Relaxed structures from a DFT study of CH3 adsorbed on Si-terminated IrSi(011) (axes b < a < c) precovered with 3.2 (Cp) per nm²

They can include metastable forms and reference structures, such as a clean host or a free molecule. Learned potentials proposed many of the starting structures, and made any amorphous part.

A slab (C25H25Ir48Si48), relaxed in rev-vdW-DF2 with the first 48 atoms held:
146
Lattice="13.176 0 0 -5.5698 11.9409 0 0 0 25" pbc="T T F"
Si 6.923 2.416 6
Si -0.296 2.818 6
Si 2.237 5.401 6
Si 8.194 5.803 6
Si -2.449 8.386 6
Si 3.507 8.788 6
Si 6.04 11.371 6
Si -1.179 11.774 6
Ir 0.398 0.6 6.788
Ir 4.62 2.107 6.788
Ir 8.888 3.585 6.788
Ir -0.066 5.092 6.788
Ir 4.201 6.571 6.788
Ir 8.423 8.078 6.788
Ir -0.485 9.556 6.788
Ir 3.737 11.063 6.788
Ir 6.696 0.194 7.05
Ir 10.963 1.672 7.05
Ir 2.009 3.179 7.05
Ir 6.277 4.657 7.05
Ir -2.677 6.164 7.05
Ir 1.59 7.643 7.05
Ir 5.812 9.15 7.05
Ir -3.096 10.628 7.05
Si 2.703 0.961 7.837
Si 8.66 1.364 7.837
Si 11.193 3.947 7.837
Si 3.973 4.349 7.837
Si 6.506 6.932 7.837
Si -0.713 7.334 7.837
Si 1.82 9.917 7.837
Si 7.777 10.319 7.837
Si 12.434 0.724 8.916
Si 5.215 1.126 8.916
Si 7.747 3.709 8.916
Si 0.528 4.111 8.916
Si 3.061 6.694 8.916
Si 9.018 7.096 8.916
Si -1.625 9.68 8.916
Si 4.331 10.082 8.916
Ir 10.131 0.415 9.704
Ir 1.222 1.894 9.704
Ir 5.444 3.401 9.704
Ir 9.712 4.879 9.704
Ir 0.758 6.386 9.704
Ir 5.025 7.864 9.704
Ir -3.929 9.371 9.704
Ir 0.339 10.849 9.704
Ir 7.503 1.501 9.886
Ir -1.376 2.967 9.927
Ir 2.824 4.49 9.896
Ir 7.109 5.941 9.888
Ir -1.868 7.471 9.886
Ir 2.427 8.937 9.933
Ir 6.622 10.456 9.871
Ir -2.259 11.924 9.928
Si 3.481 2.292 10.702
Si 9.506 2.636 10.7
Si -1.196 5.275 10.681
Si 4.81 5.623 10.72
Si 7.301 8.243 10.672
Si 0.138 8.605 10.701
Si 2.595 11.251 10.691
Si -4.552 11.591 10.694
Si 0.106 2.037 11.888
Si 6.037 2.445 11.922
Si 8.567 5.006 11.896
Si 1.377 5.428 11.908
Si 3.896 7.99 11.916
Si -3.337 8.402 11.898
Si -0.791 10.987 11.893
Si 5.156 11.407 11.894
Ir 5.908 9.174 12.437
Ir 6.793 0.211 12.525
Ir 2.122 3.208 12.537
Ir 6.242 4.774 12.486
Ir -2.594 6.169 12.494
Ir 10.961 1.757 12.559
Ir -0.563 4.233 12.649
Ir 1.577 7.716 12.587
Ir -3.114 10.694 12.558
Ir 4.116 1.243 12.664
Ir 8.31 2.769 12.676
Ir 7.91 7.205 12.661
Ir -1.053 8.737 12.668
Ir 3.24 10.2 12.651
Ir 7.438 11.73 12.664
Ir 3.656 5.759 12.75
Si -0.401 6.506 13.546
Si 8.094 9.494 13.518
Si 8.999 0.545 13.555
Si 1.801 0.981 13.557
Si 4.337 3.52 13.604
Si 10.275 3.974 13.554
Si 5.637 6.94 13.62
Si 0.918 9.943 13.558
C 10.971 1.763 14.76
C 1.518 7.713 14.787
C -3.161 10.671 14.764
H 11.977 1.421 15.034
H -2.166 10.305 15.047
H 2.503 7.332 15.07
C 2.098 0.148 15.286
C 9.845 0.843 15.277
C 10.634 3.179 15.291
C 0.353 6.829 15.288
C 1.219 9.144 15.305
C -4.315 9.776 15.267
H 6.187 8.407 15.419
H 6.313 1.874 15.518
C 4.717 3.498 15.499
C 5.894 7.347 15.533
H 5.381 4.378 15.586
H 7.959 6.364 15.618
H -1.685 3.703 15.749
H -3.998 8.815 15.705
H 4.628 11.823 15.689
H 2.958 0.649 15.751
H 0.667 5.884 15.764
H 2.078 9.64 15.791
C 5.39 2.253 15.954
C 6.978 6.481 16.08
C -0.469 7.73 16.144
C 9.048 1.695 16.199
C 9.466 2.977 16.192
C 0.007 8.991 16.158
C 8.055 10.656 16.158
C -4.661 11.925 16.162
H 2.791 4.412 16.308
C 3.513 3.599 16.363
C 4.779 7.181 16.498
H 3.842 7.731 16.453
H 0.462 0.811 16.718
H 8.993 3.791 16.745
H -1.373 7.398 16.66
H -0.451 9.826 16.693
H 7.18 10.305 16.71
H 8.195 1.323 16.768
C 4.664 1.709 16.972
C 3.501 2.543 17.225
C 6.513 5.856 17.2
H 4.903 0.792 17.513
C 5.157 6.3 17.466
H 7.059 5.133 17.806
H 2.744 2.343 17.984
H 4.551 5.973 18.31

A slab (C25H25Ir48Si48), relaxed in rev-vdW-DF2 with the first 48 atoms held:
146
Lattice="13.176 0 0 -5.5698 11.9409 0 0 0 25" pbc="T T F"
Si 6.923 2.416 6
Si -0.296 2.818 6
Si 2.237 5.401 6
Si 8.194 5.803 6
Si -2.449 8.386 6
Si 3.507 8.788 6
Si 6.04 11.371 6
Si -1.179 11.774 6
Ir 0.398 0.6 6.788
Ir 4.62 2.107 6.788
Ir 8.888 3.585 6.788
Ir -0.066 5.092 6.788
Ir 4.201 6.571 6.788
Ir 8.423 8.078 6.788
Ir -0.485 9.556 6.788
Ir 3.737 11.063 6.788
Ir 6.696 0.194 7.05
Ir 10.963 1.672 7.05
Ir 2.009 3.179 7.05
Ir 6.277 4.657 7.05
Ir -2.677 6.164 7.05
Ir 1.59 7.643 7.05
Ir 5.812 9.15 7.05
Ir -3.096 10.628 7.05
Si 2.703 0.961 7.837
Si 8.66 1.364 7.837
Si 11.193 3.947 7.837
Si 3.973 4.349 7.837
Si 6.506 6.932 7.837
Si -0.713 7.334 7.837
Si 1.82 9.917 7.837
Si 7.777 10.319 7.837
Si 12.434 0.724 8.916
Si 5.215 1.126 8.916
Si 7.747 3.709 8.916
Si 0.528 4.111 8.916
Si 3.061 6.694 8.916
Si 9.018 7.096 8.916
Si -1.625 9.68 8.916
Si 4.331 10.082 8.916
Ir 10.131 0.415 9.704
Ir 1.222 1.894 9.704
Ir 5.444 3.401 9.704
Ir 9.712 4.879 9.704
Ir 0.758 6.386 9.704
Ir 5.025 7.864 9.704
Ir -3.929 9.371 9.704
Ir 0.339 10.849 9.704
Ir 7.503 1.497 9.884
Ir -1.382 2.961 9.932
Ir 2.825 4.497 9.887
Ir 7.106 5.937 9.878
Ir -1.868 7.474 9.883
Ir 2.422 8.932 9.938
Ir 6.666 10.514 9.948
Ir -2.257 11.911 9.961
Si 7.303 8.24 10.634
Si 3.487 2.3 10.681
Si 9.505 2.629 10.703
Si -1.204 5.277 10.678
Si 4.807 5.623 10.713
Si 0.131 8.608 10.703
Si 2.589 11.251 10.693
Si -4.502 11.585 10.761
Si 0.058 2.023 11.878
Si 6.036 2.441 11.915
Si 8.56 4.976 11.881
Si 1.34 5.443 11.898
Si 3.835 7.963 11.91
Si -3.346 8.419 11.894
Si -0.793 10.984 11.895
Si 5.133 11.402 11.899
Ir 5.832 9.13 12.349
Ir 6.779 0.209 12.533
Ir 2.096 3.232 12.478
Ir 6.229 4.768 12.465
Ir -2.618 6.175 12.482
Ir 10.951 1.749 12.608
Ir -0.588 4.228 12.648
Ir 7.88 7.171 12.62
Ir 1.549 7.711 12.596
Ir 4.111 1.263 12.653
Ir 8.301 2.753 12.671
Ir 3.624 5.738 12.732
Ir -1.06 8.732 12.674
Ir 3.213 10.191 12.651
Ir -3.072 10.713 12.691
Ir 7.41 11.633 12.776
Si 1.8 1.096 13.464
Si 10.252 3.992 13.546
Si -0.432 6.496 13.548
Si 7.929 9.364 13.467
Si 8.981 0.528 13.567
Si 4.335 3.528 13.58
Si 5.604 6.919 13.602
Si 0.902 9.942 13.574
C 10.896 1.825 14.804
C 1.491 7.693 14.789
C -3.321 9.997 14.911
C -2.824 11.315 14.94
C -5.201 11.463 14.947
H -2.701 9.108 15.047
H 11.908 1.547 15.114
H 2.476 7.305 15.07
H -1.779 11.581 15.107
C 1.623 0.362 15.184
C 8.373 9.989 15.17
C 9.781 0.88 15.303
C 10.51 3.241 15.304
C 0.327 6.809 15.292
C 1.201 9.123 15.316
H 6.167 8.375 15.401
C 4.658 3.478 15.488
C 5.857 7.322 15.515
H 7.067 11.783 15.47
H 6.022 1.658 15.592
H 5.422 4.268 15.597
H 7.902 6.307 15.633
H 11.334 3.772 15.812
H 0.64 5.858 15.756
H 2.067 9.611 15.799
H 4.567 11.881 15.76
C 5.129 2.154 15.97
H 1.691 0.949 16.108
C 9.297 3.027 16.142
C 6.921 6.449 16.089
H 8.055 9.519 16.113
C 8.917 1.734 16.164
H 2.824 4.638 16.185
C -0.478 7.705 16.17
C 0.002 8.965 16.185
C 3.425 3.735 16.276
H 3.809 7.765 16.415
C 4.733 7.195 16.476
H 8.772 3.839 16.648
H 8.043 1.353 16.695
H -1.37 7.369 16.703
H -0.446 9.797 16.734
C 4.267 1.703 16.928
C 3.211 2.683 17.116
C 6.44 5.859 17.22
H 4.346 0.761 17.472
C 5.089 6.331 17.467
H 2.389 2.589 17.826
H 6.971 5.144 17.849
H 4.473 6.037 18.316

A slab (C25H25Ir48Si48), relaxed in rev-vdW-DF2 with the first 48 atoms held:
146
Lattice="13.176 0 0 -5.5698 11.9409 0 0 0 25" pbc="T T F"
Si 6.923 2.416 6
Si -0.296 2.818 6
Si 2.237 5.401 6
Si 8.194 5.803 6
Si -2.449 8.386 6
Si 3.507 8.788 6
Si 6.04 11.371 6
Si -1.179 11.774 6
Ir 0.398 0.6 6.788
Ir 4.62 2.107 6.788
Ir 8.888 3.585 6.788
Ir -0.066 5.092 6.788
Ir 4.201 6.571 6.788
Ir 8.423 8.078 6.788
Ir -0.485 9.556 6.788
Ir 3.737 11.063 6.788
Ir 6.696 0.194 7.05
Ir 10.963 1.672 7.05
Ir 2.009 3.179 7.05
Ir 6.277 4.657 7.05
Ir -2.677 6.164 7.05
Ir 1.59 7.643 7.05
Ir 5.812 9.15 7.05
Ir -3.096 10.628 7.05
Si 2.703 0.961 7.837
Si 8.66 1.364 7.837
Si 11.193 3.947 7.837
Si 3.973 4.349 7.837
Si 6.506 6.932 7.837
Si -0.713 7.334 7.837
Si 1.82 9.917 7.837
Si 7.777 10.319 7.837
Si 12.434 0.724 8.916
Si 5.215 1.126 8.916
Si 7.747 3.709 8.916
Si 0.528 4.111 8.916
Si 3.061 6.694 8.916
Si 9.018 7.096 8.916
Si -1.625 9.68 8.916
Si 4.331 10.082 8.916
Ir 10.131 0.415 9.704
Ir 1.222 1.894 9.704
Ir 5.444 3.401 9.704
Ir 9.712 4.879 9.704
Ir 0.758 6.386 9.704
Ir 5.025 7.864 9.704
Ir -3.929 9.371 9.704
Ir 0.339 10.849 9.704
Ir 7.503 1.501 9.886
Ir -1.376 2.967 9.927
Ir 2.824 4.49 9.896
Ir 7.109 5.941 9.888
Ir -1.868 7.471 9.886
Ir 2.427 8.937 9.933
Ir 6.622 10.456 9.871
Ir -2.259 11.924 9.928
Si 3.481 2.292 10.703
Si 9.507 2.636 10.7
Si -1.196 5.275 10.681
Si 4.81 5.623 10.72
Si 7.301 8.243 10.673
Si 0.138 8.605 10.701
Si 2.595 11.251 10.691
Si -4.552 11.591 10.694
Si 0.108 2.037 11.888
Si 6.037 2.446 11.921
Si 8.568 5.007 11.896
Si 1.377 5.428 11.908
Si 3.896 7.99 11.916
Si -3.337 8.401 11.898
Si -0.79 10.987 11.893
Si 5.157 11.406 11.894
Ir 5.909 9.174 12.438
Ir 6.793 0.211 12.525
Ir 2.123 3.208 12.539
Ir 6.243 4.775 12.485
Ir -2.593 6.169 12.495
Ir 10.963 1.757 12.557
Ir -0.562 4.233 12.649
Ir 1.578 7.716 12.585
Ir -3.113 10.694 12.557
Ir 4.117 1.243 12.664
Ir 8.311 2.769 12.676
Ir 7.91 7.206 12.663
Ir -1.052 8.737 12.668
Ir 3.241 10.2 12.651
Ir 7.439 11.73 12.664
Ir 3.656 5.758 12.75
Si -0.399 6.506 13.546
Si 8.094 9.495 13.519
Si 9 0.545 13.555
Si 1.801 0.981 13.557
Si 4.338 3.52 13.605
Si 10.276 3.974 13.554
Si 5.635 6.939 13.62
Si 0.919 9.943 13.558
C 10.975 1.762 14.757
C 1.52 7.714 14.786
C -3.159 10.672 14.764
H 11.981 1.419 15.031
H -2.164 10.306 15.046
H 2.508 7.334 15.067
C 2.101 0.149 15.286
C 9.85 0.841 15.275
C 10.638 3.178 15.29
C 0.358 6.828 15.288
C 1.221 9.145 15.304
C -4.312 9.777 15.268
H 6.14 8.419 15.422
H 6.345 1.887 15.486
C 4.733 3.494 15.498
C 5.885 7.349 15.535
H 5.388 4.38 15.585
H 7.984 6.437 15.592
H 2.961 0.651 15.75
H -1.68 3.701 15.746
H -3.995 8.816 15.706
H 4.633 11.82 15.686
H 0.674 5.883 15.762
H 2.08 9.64 15.791
C 5.423 2.251 15.934
C 7.003 6.516 16.065
C -0.465 7.728 16.145
C 9.056 1.692 16.201
C 9.473 2.974 16.194
C 0.01 8.99 16.158
C 8.058 10.657 16.159
C -4.658 11.926 16.163
H 2.806 4.38 16.335
C 3.536 3.574 16.375
C 4.787 7.138 16.51
H 3.83 7.654 16.479
H 0.466 0.812 16.72
H 9.001 3.788 16.748
H -1.368 7.395 16.662
H -0.448 9.824 16.694
H 7.184 10.306 16.712
H 8.203 1.32 16.772
C 4.712 1.688 16.952
C 3.543 2.509 17.226
C 6.573 5.868 17.184
H 4.965 0.768 17.481
C 5.206 6.264 17.468
H 7.149 5.16 17.78
H 2.795 2.293 17.99
H 4.62 5.911 18.316

A slab (C25H25Ir48Si48), relaxed in rev-vdW-DF2 with the first 48 atoms held:
146
Lattice="13.176 0 0 -5.5698 11.9409 0 0 0 25" pbc="T T F"
Si 6.923 2.416 6
Si -0.296 2.818 6
Si 2.237 5.401 6
Si 8.194 5.803 6
Si -2.449 8.386 6
Si 3.507 8.788 6
Si 6.04 11.371 6
Si -1.179 11.774 6
Ir 0.398 0.6 6.788
Ir 4.62 2.107 6.788
Ir 8.888 3.585 6.788
Ir -0.066 5.092 6.788
Ir 4.201 6.571 6.788
Ir 8.423 8.078 6.788
Ir -0.485 9.556 6.788
Ir 3.737 11.063 6.788
Ir 6.696 0.194 7.05
Ir 10.963 1.672 7.05
Ir 2.009 3.179 7.05
Ir 6.277 4.657 7.05
Ir -2.677 6.164 7.05
Ir 1.59 7.643 7.05
Ir 5.812 9.15 7.05
Ir -3.096 10.628 7.05
Si 2.703 0.961 7.837
Si 8.66 1.364 7.837
Si 11.193 3.947 7.837
Si 3.973 4.349 7.837
Si 6.506 6.932 7.837
Si -0.713 7.334 7.837
Si 1.82 9.917 7.837
Si 7.777 10.319 7.837
Si 12.434 0.724 8.916
Si 5.215 1.126 8.916
Si 7.747 3.709 8.916
Si 0.528 4.111 8.916
Si 3.061 6.694 8.916
Si 9.018 7.096 8.916
Si -1.625 9.68 8.916
Si 4.331 10.082 8.916
Ir 10.131 0.415 9.704
Ir 1.222 1.894 9.704
Ir 5.444 3.401 9.704
Ir 9.712 4.879 9.704
Ir 0.758 6.386 9.704
Ir 5.025 7.864 9.704
Ir -3.929 9.371 9.704
Ir 0.339 10.849 9.704
Ir 3.321 0.003 9.942
Ir 7.501 1.486 9.896
Ir 11.795 2.948 9.87
Ir 2.851 4.538 9.942
Ir 7.126 5.955 9.887
Ir -1.863 7.465 9.938
Ir 6.629 10.45 9.887
Ir 2.425 8.934 9.965
Si 3.482 2.306 10.661
Si 9.499 2.641 10.669
Si -1.205 5.246 10.682
Si 4.863 5.639 10.682
Si 7.314 8.238 10.702
Si 0.144 8.593 10.678
Si 2.636 11.228 10.728
Si -4.577 11.589 10.715
Si -0.839 10.937 11.828
Si 0.047 1.969 11.911
Si 6.004 2.38 11.899
Si 8.548 4.981 11.902
Si 1.282 5.389 11.86
Si 3.885 7.974 11.881
Si -3.341 8.37 11.916
Si 5.159 11.349 11.927
Ir 10.893 1.734 12.433
Ir 2.072 3.122 12.422
Ir -3.165 10.68 12.45
Ir 6.794 0.16 12.504
Ir 6.19 4.726 12.47
Ir 5.936 9.129 12.475
Ir 8.267 2.727 12.648
Ir -0.602 4.175 12.636
Ir -2.628 6.149 12.577
Ir 4.076 1.126 12.65
Ir 3.502 5.673 12.673
Ir 7.916 7.183 12.706
Ir -1.046 8.701 12.671
Ir 3.248 10.171 12.742
Ir 1.591 7.648 12.762
Ir 7.422 11.686 12.751
Si 0.862 9.936 13.373
Si 4.27 3.513 13.492
Si 10.271 3.84 13.523
Si -0.386 6.438 13.544
Si 5.64 6.879 13.484
Si 9.023 0.557 13.603
Si 1.788 0.935 13.564
Si 8.117 9.461 13.62
C 4.099 1.363 14.833
C -2.578 6.085 14.791
C 3.382 6.271 14.75
C 2.298 7.307 14.83
H 4.889 0.64 15.082
H 9.886 6.857 15.093
H 3.132 5.326 15.245
C 4.683 6.943 15.178
C 2.689 1.017 15.319
C 4.367 2.795 15.299
C 10.238 4.662 15.271
C -1.138 6.356 15.309
C 2.957 8.524 15.332
H 1.403 6.994 15.384
H 7.757 2.691 15.465
C 4.291 8.324 15.52
H -3.621 9.518 15.541
C 9.171 0.897 15.55
H 10.146 1.406 15.588
H 2.431 9.444 15.581
C 8.449 9.444 15.552
H 5.377 2.979 15.695
H 9.241 4.571 15.734
H 2.606 0.009 15.755
H -1.032 7.327 15.826
H 5.012 9.073 15.841
C 7.967 1.704 15.881
H 5.277 6.416 15.943
H -5.278 11.638 15.907
C -1.791 4.244 16.126
C -0.804 5.16 16.136
H 8.244 7.237 16.123
C 2.302 2.138 16.212
C 3.239 3.109 16.218
C 7.777 10.6 16.212
C 7.954 8.268 16.315
H 4.221 10.848 16.426
C 3.468 11.629 16.38
H 11.428 3.276 16.63
H 0.152 5.039 16.649
C 7.178 0.978 16.729
H 1.362 2.166 16.766
H 3.182 4.02 16.817
C 2.275 11.673 17.044
H 6.209 1.283 17.125
C 6.974 10.137 17.211
C 7.094 8.692 17.282
H 1.882 10.907 17.713
H 6.345 10.748 17.858
H 6.567 8.057 17.994

A slab (C26H28Ir48Si48), relaxed in rev-vdW-DF2 with the first 48 atoms held:
150
Lattice="13.176 0 0 -5.5698 11.9409 0 0 0 25" pbc="T T F"
Si 6.923 2.416 6
Si -0.296 2.818 6
Si 2.237 5.401 6
Si 8.194 5.803 6
Si -2.449 8.386 6
Si 3.507 8.788 6
Si 6.04 11.371 6
Si -1.179 11.774 6
Ir 0.398 0.6 6.788
Ir 4.62 2.107 6.788
Ir 8.888 3.585 6.788
Ir -0.066 5.092 6.788
Ir 4.201 6.571 6.788
Ir 8.423 8.078 6.788
Ir -0.485 9.556 6.788
Ir 3.737 11.063 6.788
Ir 6.696 0.194 7.05
Ir 10.963 1.672 7.05
Ir 2.009 3.179 7.05
Ir 6.277 4.657 7.05
Ir -2.677 6.164 7.05
Ir 1.59 7.643 7.05
Ir 5.812 9.15 7.05
Ir -3.096 10.628 7.05
Si 2.703 0.961 7.837
Si 8.66 1.364 7.837
Si 11.193 3.947 7.837
Si 3.973 4.349 7.837
Si 6.506 6.932 7.837
Si -0.713 7.334 7.837
Si 1.82 9.917 7.837
Si 7.777 10.319 7.837
Si 12.434 0.724 8.916
Si 5.215 1.126 8.916
Si 7.747 3.709 8.916
Si 0.528 4.111 8.916
Si 3.061 6.694 8.916
Si 9.018 7.096 8.916
Si -1.625 9.68 8.916
Si 4.331 10.082 8.916
Ir 10.131 0.415 9.704
Ir 1.222 1.894 9.704
Ir 5.444 3.401 9.704
Ir 9.712 4.879 9.704
Ir 0.758 6.386 9.704
Ir 5.025 7.864 9.704
Ir -3.929 9.371 9.704
Ir 0.339 10.849 9.704
Ir 7.505 1.502 9.872
Ir -1.371 2.97 9.926
Ir 2.818 4.488 9.892
Ir 7.116 5.945 9.88
Ir -1.861 7.479 9.897
Ir 2.427 8.929 9.889
Ir 6.625 10.457 9.876
Ir -2.254 11.927 9.938
Si 3.473 2.298 10.714
Si 9.51 2.638 10.692
Si -1.201 5.279 10.699
Si 4.813 5.628 10.698
Si 7.307 8.241 10.687
Si 0.13 8.609 10.723
Si 2.615 11.231 10.677
Si -4.544 11.589 10.701
Si 0.118 2.049 11.896
Si 6.042 2.463 11.911
Si 8.598 5.034 11.899
Si 1.37 5.437 11.928
Si 3.906 7.99 11.932
Si -3.317 8.422 11.916
Si -0.782 10.989 11.924
Si 5.157 11.405 11.895
Ir 6.808 0.225 12.447
Ir 5.915 9.177 12.447
Ir 6.263 4.8 12.453
Ir -2.561 6.2 12.531
Ir 1.57 7.762 12.491
Ir 10.959 1.759 12.55
Ir 2.134 3.217 12.568
Ir -3.106 10.709 12.596
Ir 4.13 1.256 12.67
Ir 8.313 2.791 12.662
Ir -0.562 4.239 12.661
Ir 3.642 5.754 12.714
Ir 7.924 7.219 12.688
Ir -1.027 8.749 12.746
Ir 3.236 10.199 12.664
Ir 7.441 11.738 12.663
Si 8.993 0.557 13.521
Si 10.282 3.983 13.549
Si 8.088 9.504 13.536
Si 1.803 0.998 13.563
Si 4.37 3.551 13.598
Si -0.343 6.512 13.599
Si 5.623 6.95 13.61
Si 0.956 9.916 13.616
C 10.931 1.749 14.754
C -3.194 10.71 14.8
H 11.936 1.407 15.029
H -2.201 10.347 15.086
H 6.233 1.568 15.235
C 2.055 0.192 15.309
C 9.803 0.834 15.264
C 10.591 3.158 15.276
C -4.354 9.815 15.291
C 5.007 3.466 15.449
H 5.84 4.189 15.403
H 1.609 4.788 15.432
C 0.055 6.457 15.489
C 5.495 7.184 15.485
H 3.388 9.781 15.505
C 1.164 10.319 15.537
H 1.238 11.418 15.456
H 0.732 7.325 15.581
H 11.444 3.681 15.729
H 4.507 7.608 15.723
H 4.573 11.808 15.671
H 2.9 0.698 15.798
C 5.456 2.091 15.789
H 6.275 7.879 15.835
H -4.042 8.864 15.755
C 0.717 5.193 15.907
H 5.599 6.234 16.028
C 2.424 9.671 16.004
C 0.836 0.035 16.146
C 7.984 10.706 16.141
C 9.001 1.685 16.181
C 9.418 2.969 16.165
C -1.128 6.56 16.383
H -1.84 7.384 16.36
C 3.978 3.776 16.473
C 0.153 9.889 16.533
H -0.887 10.209 16.534
H 3.459 4.729 16.555
H 0.369 0.868 16.675
H 8.949 3.787 16.715
H 7.085 10.364 16.659
H 8.15 1.312 16.755
C 4.746 1.648 16.866
C 0.01 4.645 16.936
C 2.15 8.919 17.108
C -1.134 5.493 17.23
H 4.852 0.675 17.347
C 3.825 2.691 17.285
C 0.747 9.072 17.447
H 0.25 3.714 17.453
H 2.862 8.306 17.661
H -1.876 5.292 18.004
H 3.134 2.614 18.125
H 0.255 8.587 18.29

A slab (C26H28Ir48Si48), relaxed in rev-vdW-DF2 with the first 48 atoms held:
150
Lattice="13.176 0 0 -5.5698 11.9409 0 0 0 25" pbc="T T F"
Si 6.923 2.416 6
Si -0.296 2.818 6
Si 2.237 5.401 6
Si 8.194 5.803 6
Si -2.449 8.386 6
Si 3.507 8.788 6
Si 6.04 11.371 6
Si -1.179 11.774 6
Ir 0.398 0.6 6.788
Ir 4.62 2.107 6.788
Ir 8.888 3.585 6.788
Ir -0.066 5.092 6.788
Ir 4.201 6.571 6.788
Ir 8.423 8.078 6.788
Ir -0.485 9.556 6.788
Ir 3.737 11.063 6.788
Ir 6.696 0.194 7.05
Ir 10.963 1.672 7.05
Ir 2.009 3.179 7.05
Ir 6.277 4.657 7.05
Ir -2.677 6.164 7.05
Ir 1.59 7.643 7.05
Ir 5.812 9.15 7.05
Ir -3.096 10.628 7.05
Si 2.703 0.961 7.837
Si 8.66 1.364 7.837
Si 11.193 3.947 7.837
Si 3.973 4.349 7.837
Si 6.506 6.932 7.837
Si -0.713 7.334 7.837
Si 1.82 9.917 7.837
Si 7.777 10.319 7.837
Si 12.434 0.724 8.916
Si 5.215 1.126 8.916
Si 7.747 3.709 8.916
Si 0.528 4.111 8.916
Si 3.061 6.694 8.916
Si 9.018 7.096 8.916
Si -1.625 9.68 8.916
Si 4.331 10.082 8.916
Ir 10.131 0.415 9.704
Ir 1.222 1.894 9.704
Ir 5.444 3.401 9.704
Ir 9.712 4.879 9.704
Ir 0.758 6.386 9.704
Ir 5.025 7.864 9.704
Ir -3.929 9.371 9.704
Ir 0.339 10.849 9.704
Ir 7.513 1.497 9.897
Ir 2.823 4.478 9.929
Ir 7.114 5.95 9.924
Ir -1.861 7.473 9.909
Ir 2.433 8.934 9.894
Ir 6.614 10.453 9.887
Ir -2.253 11.922 9.879
Ir -1.356 3.001 9.952
Si 3.502 2.269 10.701
Si 9.519 2.623 10.707
Si -1.163 5.278 10.702
Si 4.828 5.629 10.689
Si 7.281 8.258 10.689
Si 0.168 8.601 10.676
Si 2.613 11.22 10.721
Si -4.541 11.584 10.663
Si 0.085 1.995 11.88
Si 6.06 2.428 11.882
Si 8.571 4.993 11.866
Si 1.335 5.415 11.909
Si 3.861 8.003 11.911
Si -3.355 8.403 11.884
Si -0.771 10.996 11.907
Si 5.118 11.38 11.926
Ir -3.124 10.711 12.449
Ir 6.822 0.225 12.508
Ir 10.93 1.755 12.503
Ir 6.273 4.73 12.548
Ir -2.62 6.173 12.478
Ir 1.527 7.736 12.538
Ir 5.893 9.15 12.505
Ir 2.063 3.187 12.59
Ir -1.087 8.743 12.6
Ir 7.407 11.685 12.626
Ir 4.131 1.24 12.681
Ir 8.335 2.751 12.705
Ir 3.62 5.746 12.654
Ir 7.905 7.225 12.658
Ir 3.211 10.186 12.731
Ir -0.58 4.157 12.793
Si 1.833 0.851 13.478
Si 4.359 3.523 13.513
Si 9.03 0.53 13.629
Si 10.272 3.928 13.583
Si -0.378 6.567 13.557
Si 5.569 6.953 13.554
Si 8.123 9.509 13.586
Si 0.896 9.906 13.588
C -2.752 6.303 14.622
C 1.68 3.124 14.746
C 6.25 4.707 14.742
H 9.658 7.058 14.85
C 0.31 3.682 14.861
H 7.241 4.339 15.036
C 1.606 1.672 15.229
H 2.442 3.74 15.228
C -1.387 6.686 15.244
C 5.112 3.802 15.274
H 0.239 4.678 15.303
C 10.05 4.945 15.257
C 5.942 6.127 15.273
C -0.519 2.62 15.422
H 5.036 0.209 15.479
C 9.424 0.545 15.479
H 8.978 4.871 15.505
H -1.325 7.757 15.502
H -0.563 9.494 15.462
C 8.203 9.805 15.526
C 0.383 10.064 15.466
H -4.492 10.797 15.532
H 10.518 0.601 15.592
H 11.599 2.712 15.646
C 0.215 1.5 15.671
H 5.461 2.834 15.672
H 6.818 6.645 15.697
H 5.994 10.371 15.7
H 2.405 1.341 15.912
C 0.168 11.455 15.942
H 8.977 1.435 15.952
H 3.484 11.585 15.983
H -0.184 0.579 16.098
C 6.823 9.782 16.086
C 4.38 4.663 16.247
C 4.818 5.938 16.227
H 1.794 8.495 16.339
H -3.157 8.656 16.284
C -1.284 5.809 16.44
C 8.947 8.827 16.359
C 1.396 9.508 16.402
C -2.25 4.865 16.455
H 4.399 6.752 16.821
H 3.578 4.298 16.892
C 0.969 11.679 17.021
C 6.774 8.86 17.089
H -0.531 5.944 17.22
H 10.792 4.131 17.252
C 8.091 8.271 17.264
C 1.732 10.474 17.303
H 6.612 0.668 17.585
H 5.891 8.598 17.672
H 8.348 7.521 18.011
H 2.46 10.374 18.108
